Relaxed structures: Pbca PdSe2(001) on F-43m BAs(110)

3 cells of PdSe2(001) on 6 of BAs(110), with [010] along [1-1-2]; the film is strained by −0.8% and −4.4% in the plane and +5.6% along its normal. The learned potential PET-MAD placed the film on the substrate, for up to three pairs of terminations. DFT then relaxed up to 6 Å on each side of the interface, with the rest of the substrate held and the rest of the film rigid, and the same atoms of each slab alone.

The interface (84 As, 84 B, 36 Pd and 72 Se atoms), relaxed in r2SCAN+rVV10:
276
Lattice="3.3803 4.7805 0 -13.5212 9.5609 0 0 0 60.48" pbc="T T F"
As -0.003 1.116 6.906
As -6.764 5.897 6.906
As -3.384 5.897 6.906
As -0.003 5.897 6.906
As -10.144 10.677 6.906
As -6.764 10.677 6.906
B -1.693 2.119 7.433
B -8.454 6.899 7.433
B -5.073 6.899 7.433
B -1.693 6.899 7.433
B -11.834 11.68 7.433
B -8.454 11.68 7.433
As -5.071 3.611 8.747
As -1.69 3.611 8.747
As 1.69 3.611 8.747
B -3.381 4.776 8.732
B -0.001 4.776 8.732
As -11.831 8.392 8.747
As -8.451 8.392 8.747
As -5.071 8.392 8.747
B -10.142 9.556 8.732
B -6.762 9.556 8.732
B -3.381 9.556 8.732
B -10.142 14.337 8.732
As 0.003 1.188 10.433
As -6.758 5.969 10.433
As -3.378 5.969 10.433
As 0.003 5.969 10.433
As -10.138 10.749 10.433
As -6.758 10.749 10.433
B -1.688 2.383 10.45
B -8.448 7.164 10.45
B -5.068 7.164 10.45
B -1.688 7.164 10.45
B -11.829 11.944 10.45
B -8.448 11.944 10.45
B 0 0 12.125
As -5.07 3.585 12.125
As -1.69 3.585 12.125
As 1.69 3.585 12.125
B -6.761 4.78 12.125
B -3.38 4.78 12.125
B 0 4.78 12.125
As -11.831 8.366 12.125
As -8.451 8.366 12.125
As -5.07 8.366 12.125
B -10.141 9.561 12.125
B -6.761 9.561 12.125
As 0 1.195 13.816
B -1.69 2.39 13.816
B 1.69 2.39 13.816
As -6.761 5.976 13.816
As -3.38 5.976 13.816
As 0 5.976 13.816
B -8.451 7.171 13.816
B -5.07 7.171 13.816
B -1.69 7.171 13.816
As -10.141 10.756 13.816
As -6.761 10.756 13.816
B -8.451 11.951 13.816
B 0 0 15.506
As -5.07 3.585 15.506
As -1.69 3.585 15.506
As 1.69 3.585 15.506
B -6.761 4.78 15.506
B -3.38 4.78 15.506
B 0 4.78 15.506
As -11.831 8.366 15.506
As -8.451 8.366 15.506
As -5.07 8.366 15.506
B -10.141 9.561 15.506
B -6.761 9.561 15.506
As 0 1.195 17.196
B -1.69 2.39 17.196
B 1.69 2.39 17.196
As -6.761 5.976 17.196
As -3.38 5.976 17.196
As 0 5.976 17.196
B -8.451 7.171 17.196
B -5.07 7.171 17.196
B -1.69 7.171 17.196
As -10.141 10.756 17.196
As -6.761 10.756 17.196
B -8.451 11.951 17.196
B 0 0 18.886
As -5.07 3.585 18.886
As -1.69 3.585 18.886
As 1.69 3.585 18.886
B -6.761 4.78 18.886
B -3.38 4.78 18.886
B 0 4.78 18.886
As -11.831 8.366 18.886
As -8.451 8.366 18.886
As -5.07 8.366 18.886
B -10.141 9.561 18.886
B -6.761 9.561 18.886
As 0 1.195 20.576
B -1.69 2.39 20.576
B 1.69 2.39 20.576
As -6.761 5.976 20.576
As -3.38 5.976 20.576
As 0 5.976 20.576
B -8.451 7.171 20.576
B -5.07 7.171 20.576
B -1.69 7.171 20.576
As -10.141 10.756 20.576
As -6.761 10.756 20.576
B -8.451 11.951 20.576
B 0 0 22.266
As -5.07 3.585 22.266
As -1.69 3.585 22.266
As 1.69 3.585 22.266
B -6.761 4.78 22.266
B -3.38 4.78 22.266
B 0 4.78 22.266
As -11.831 8.366 22.266
As -8.451 8.366 22.266
As -5.07 8.366 22.266
B -10.141 9.561 22.266
B -6.761 9.561 22.266
As 0 1.195 23.956
B -1.69 2.39 23.956
B 1.69 2.39 23.956
As -6.761 5.976 23.956
As -3.38 5.976 23.956
As 0 5.976 23.956
B -8.451 7.171 23.956
B -5.07 7.171 23.956
B -1.69 7.171 23.956
As -10.141 10.756 23.956
As -6.761 10.756 23.956
B -8.451 11.951 23.956
B -6.741 4.778 25.639
B 3.375 4.773 25.645
As -11.83 8.387 25.611
As -8.435 8.395 25.596
As -5.061 8.384 25.65
B -10.134 9.571 25.634
B -6.74 9.569 25.619
As -1.695 3.549 25.686
As 1.685 3.572 25.657
B -3.382 4.773 25.658
B -0.009 4.757 25.678
As -1.679 8.353 25.661
B -8.422 7.192 27.236
As -6.739 6.037 27.326
As -3.402 6.051 27.35
B -1.671 7.144 27.348
As -10.117 10.785 27.308
As -6.738 10.819 27.269
B -11.83 11.921 27.349
B -8.422 11.982 27.268
As 0.032 1.123 27.372
B -1.693 2.288 27.387
As -0.02 5.905 27.416
B -5.077 7.252 27.369
B -3.443 4.544 28.644
B -3.41 9.352 28.679
As -8.38 8.476 28.816
As -11.702 8.282 28.999
B -10.075 9.557 28.967
B -6.751 9.7 28.954
As -1.775 3.491 29.078
As 1.719 3.493 29.062
B -0.025 4.646 29.123
As -1.727 8.301 29.117
B -10.091 14.235 29.086
As -5.107 8.419 29.189
Pd -7.417 11.283 30.595
Se -0.08 0.975 30.764
Se -8.43 7.108 30.76
Se -9.755 10.499 30.753
Pd -3.179 3.062 31.069
Se 0.12 5.379 31.052
Pd -11.75 11.991 31.262
Se -5.514 5.216 32.213
Pd -8.221 9.136 32.227
Se -1.875 4.653 32.343
Se -5.055 8.294 32.424
Pd -3.425 6.527 32.605
Se -10.383 13.328 32.813
Se -1.441 7.885 33.014
Se -6.953 11.041 33.172
Pd -7.735 5.663 33.253
Se -11.331 11.373 33.692
Se -6.957 7.883 33.856
Se 0 2.975 35.805
Se -4.464 6.144 35.789
Se 0.38 6.294 35.789
Se -9.031 9.342 35.843
Se -4.125 9.482 35.813
Se -8.623 12.681 35.794
Pd -0.818 0.816 36.598
Pd -5.326 4.003 36.598
Pd -1.383 4.8 36.596
Pd -9.833 7.19 36.598
Pd -5.89 7.987 36.596
Pd -10.397 11.174 36.596
Se -3.13 3.29 37.392
Se 1.732 3.444 37.391
Se -7.637 6.476 37.392
Se -2.776 6.631 37.391
Se -12.144 9.663 37.392
Se -7.283 9.818 37.391
Se -0.882 1.697 39.893
Se -5.389 4.884 39.893
Se -0.524 5.036 39.898
Se -9.896 8.071 39.893
Se -5.032 8.223 39.898
Se -9.539 11.41 39.898
Pd -3.075 2.406 40.696
Pd 0.866 3.204 40.69
Pd -7.582 5.593 40.696
Pd -3.641 6.391 40.69
Pd -12.089 8.78 40.696
Pd -8.148 9.578 40.69
Se -2.245 4.563 41.482
Se 2.615 4.716 41.488
Se -6.752 7.75 41.482
Se -1.892 7.903 41.488
Se -11.259 10.937 41.482
Se -6.399 11.09 41.488
Se 0.012 2.97 43.988
Se -4.495 6.157 43.988
Se 0.368 6.308 43.979
Se -9.002 9.344 43.988
Se -4.139 9.495 43.979
Se -8.646 12.682 43.979
Pd -0.818 0.816 44.778
Pd -5.326 4.003 44.778
Pd -1.383 4.8 44.776
Pd -9.833 7.19 44.778
Pd -5.89 7.987 44.776
Pd -10.397 11.174 44.776
Se -3.13 3.29 45.572
Se 1.732 3.444 45.571
Se -7.637 6.476 45.572
Se -2.776 6.631 45.571
Se -12.144 9.663 45.572
Se -7.283 9.818 45.571
Se -0.882 1.697 48.073
Se -5.389 4.884 48.073
Se -0.524 5.036 48.078
Se -9.896 8.071 48.073
Se -5.032 8.223 48.078
Se -9.539 11.41 48.078
Pd -3.075 2.406 48.876
Pd 0.866 3.204 48.87
Pd -7.582 5.593 48.876
Pd -3.641 6.391 48.87
Pd -12.089 8.78 48.876
Pd -8.148 9.578 48.87
Se -2.24 4.57 49.652
Se 2.626 4.713 49.654
Se -6.747 7.757 49.652
Se -1.881 7.9 49.654
Se -11.254 10.944 49.652
Se -6.388 11.087 49.654
Se -0.018 2.92 52.11
Se -4.525 6.107 52.11
Se 0.34 6.253 52.109
Se -9.032 9.294 52.11
Se -4.167 9.44 52.109
Se -8.674 12.627 52.109
Pd -0.845 0.747 52.851
Pd -5.352 3.934 52.851
Pd -1.433 4.751 52.854
Pd -9.859 7.121 52.851
Pd -5.94 7.938 52.854
Pd -10.447 11.125 52.854
Se -3.169 3.242 53.676
Se 1.691 3.392 53.681
Se -7.676 6.429 53.676
Se -2.816 6.579 53.681
Se -12.183 9.616 53.676
Se -7.323 9.765 53.681

The strained slab of Pbca PdSe2(001) alone (36 Pd and 72 Se atoms), relaxed in r2SCAN+rVV10:
108
Lattice="3.3803 4.7805 0 -13.5212 9.5609 0 0 0 35.84" pbc="T T F"
Se -5.34 4.774 6.947
Se -9.848 7.962 6.945
Se -4.975 8.102 6.946
Se -9.483 11.289 6.947
Se -0.834 1.589 6.957
Se -0.467 4.915 6.957
Pd -3.016 2.27 7.787
Pd 0.902 3.085 7.786
Pd -7.522 5.456 7.776
Pd -3.607 6.272 7.778
Pd -12.029 8.643 7.778
Pd -8.113 9.459 7.775
Se -2.196 4.441 8.531
Se 2.676 4.581 8.531
Se -6.701 7.626 8.523
Se -1.837 7.772 8.527
Se -11.205 10.811 8.527
Se -6.341 10.957 8.523
Se 0.107 2.924 11.009
Se -4.4 6.111 11.009
Se 0.473 6.249 11.005
Se -8.907 9.298 11.009
Se -4.035 9.436 11.005
Se -8.541 12.623 11.005
Pd -0.72 0.771 11.793
Pd -5.227 3.958 11.793
Pd -1.284 4.754 11.792
Pd -9.734 7.144 11.793
Pd -5.792 7.941 11.792
Pd -10.299 11.128 11.792
Se -3.032 3.244 12.587
Se 1.83 3.398 12.586
Se -7.539 6.431 12.587
Se -2.678 6.585 12.586
Se -12.046 9.618 12.587
Se -7.185 9.772 12.586
Se -0.784 1.652 15.088
Se -5.291 4.839 15.088
Se -0.426 4.99 15.093
Se -9.798 8.026 15.088
Se -4.933 8.177 15.093
Se -9.44 11.364 15.093
Pd -2.977 2.361 15.891
Pd 0.965 3.158 15.885
Pd -7.484 5.548 15.891
Pd -3.543 6.345 15.885
Pd -11.991 8.735 15.891
Pd -8.05 9.532 15.885
Se -2.146 4.517 16.677
Se 2.713 4.67 16.683
Se -6.654 7.704 16.677
Se -1.794 7.857 16.683
Se -11.161 10.891 16.677
Se -6.301 11.044 16.683
Se 0.11 2.924 19.183
Se -4.397 6.111 19.183
Se 0.466 6.262 19.174
Se -8.904 9.298 19.183
Se -4.041 9.449 19.174
Se -8.548 12.636 19.174
Pd -0.72 0.771 19.973
Pd -5.227 3.958 19.973
Pd -1.284 4.754 19.972
Pd -9.734 7.144 19.973
Pd -5.792 7.941 19.972
Pd -10.299 11.128 19.972
Se -3.032 3.244 20.767
Se 1.83 3.398 20.766
Se -7.539 6.431 20.767
Se -2.678 6.585 20.766
Se -12.046 9.618 20.767
Se -7.185 9.772 20.766
Se -0.784 1.652 23.268
Se -5.291 4.839 23.268
Se -0.426 4.99 23.273
Se -9.798 8.026 23.268
Se -4.933 8.177 23.273
Se -9.44 11.364 23.273
Pd -2.977 2.361 24.071
Pd 0.965 3.158 24.065
Pd -7.484 5.548 24.071
Pd -3.543 6.345 24.065
Pd -11.991 8.735 24.071
Pd -8.05 9.532 24.065
Se -2.142 4.524 24.847
Se 2.724 4.668 24.849
Se -6.649 7.711 24.847
Se -1.783 7.854 24.849
Se -11.156 10.898 24.847
Se -6.29 11.041 24.849
Se 0.08 2.874 27.305
Se -4.427 6.061 27.305
Se 0.439 6.207 27.304
Se -8.934 9.248 27.305
Se -4.069 9.394 27.304
Se -8.575 12.581 27.304
Pd -0.747 0.701 28.046
Pd -5.254 3.888 28.046
Pd -1.335 4.705 28.049
Pd -9.761 7.075 28.046
Pd -5.842 7.892 28.049
Pd -10.349 11.079 28.049
Se -3.071 3.197 28.872
Se 1.789 3.346 28.876
Se -7.578 6.383 28.872
Se -2.718 6.533 28.876
Se -12.085 9.57 28.872
Se -7.225 9.72 28.876
